Relaxed point defects in HfTiO4 (P-1)

Each is one defect in a periodic cell, named by the atoms that it adds and removes. Nearby atoms may have rearranged, and its site needn't be the most stable one. Unless it was free, the lattice is the bulk crystal's, which may come from another functional.

One interstitial S atom (Hf16O64STi16, charge +5, atomic moments summing to 0.9 μB), loosely relaxed in r2SCAN:
97
Lattice="-0.5554 -1.0788 10.6382 9.4808 -0.6269 5.44 -0.9285 9.4803 5.4822" pbc="T T T"
Hf -0.052 1.276 1.152
O 1.369 0.077 2.113
O 0.883 2.428 3.008
Ti 2.122 1.18 3.499
O 1.118 -0.319 4.72
O 0.466 4.877 4.786
O 5.603 -0.13 4.854
O 3.297 1.54 4.945
O 0.719 2.245 5.769
O 5.613 2.302 5.803
O 0.341 7.349 5.939
O 3.215 3.956 6.026
Hf -0.713 5.68 6.499
Hf -0.404 0.77 6.625
Hf 4.568 0.771 6.576
Hf 4.283 5.681 6.592
Ti 1.952 3.068 7.009
Ti 6.869 2.976 7.084
Ti 1.584 8.017 7.099
O 0.72 4.567 7.427
O 5.775 -0.635 7.481
O 5.605 4.348 7.489
O 0.882 -0.543 7.553
O 3.04 1.581 7.715
O 7.938 1.481 7.815
O 2.831 6.64 7.753
O 5.349 6.627 8.347
O 5.501 1.722 8.365
O 0.602 1.846 8.373
O 0.406 6.965 8.645
O 7.65 3.816 8.719
O 2.734 3.909 8.665
Ti 6.618 0.277 9.102
Ti 6.385 5.144 9.144
Ti 1.511 5.275 9.072
O 2.263 8.741 9.138
Ti 1.679 0.411 9.151
Hf 4.064 7.574 9.483
Hf 4.047 2.621 9.571
Hf 8.866 2.517 9.699
O 0.486 -0.616 10.108
O 5.083 4.359 10.148
O 0.2 4.459 10.079
O 5.419 -0.668 10.162
O 3.011 1.038 10.34
O 2.772 6.152 10.281
S 1.325 8.111 10.293
O 7.9 0.862 10.387
O 7.572 5.927 10.417
O 0.445 1.822 11.061
O 5.336 1.784 11.108
O 5.045 6.821 11.151
O 2.927 3.526 11.314
O 0.177 6.973 11.278
O 7.782 3.328 11.39
O 7.463 8.39 11.511
O 2.194 8.49 11.496
Hf 4.349 0.122 11.829
Hf -0.919 5.174 11.823
Hf 3.966 5.238 11.902
Ti 1.676 2.627 12.262
Ti 6.493 2.48 12.422
Ti 6.188 7.517 12.516
O 0.487 4.025 12.727
O 5.254 3.896 12.813
O 5.442 -1.305 12.922
O 2.784 0.985 13.008
Ti 1.156 7.438 12.988
O 2.51 6.081 13.134
O 7.618 0.983 13.154
O 7.404 6.027 13.208
O 5.211 1.165 13.681
O 4.953 6.226 13.761
O 0.069 6.25 13.925
O 2.432 3.288 13.995
O 7.299 3.336 14.042
O 6.967 8.364 14.131
O 2.095 8.415 14.233
Ti 6.019 4.696 14.449
Ti 6.309 -0.282 14.47
Ti 1.22 4.66 14.492
Hf 3.804 2.091 14.916
Hf 8.593 2.06 14.98
Hf 8.115 6.992 14.997
Hf 3.502 7.074 15.013
O 4.798 3.811 15.483
O 7.582 0.412 15.71
O 2.437 5.459 15.689
O 7.274 5.382 15.764
O 4.749 6.257 16.516
O 7.574 2.845 16.735
O 7.247 7.861 16.799
O 2.301 7.908 16.865
Ti 5.994 6.925 17.811
O 7.202 5.526 18.479
O 6.644 7.8 19.482
Hf 7.961 6.539 20.409
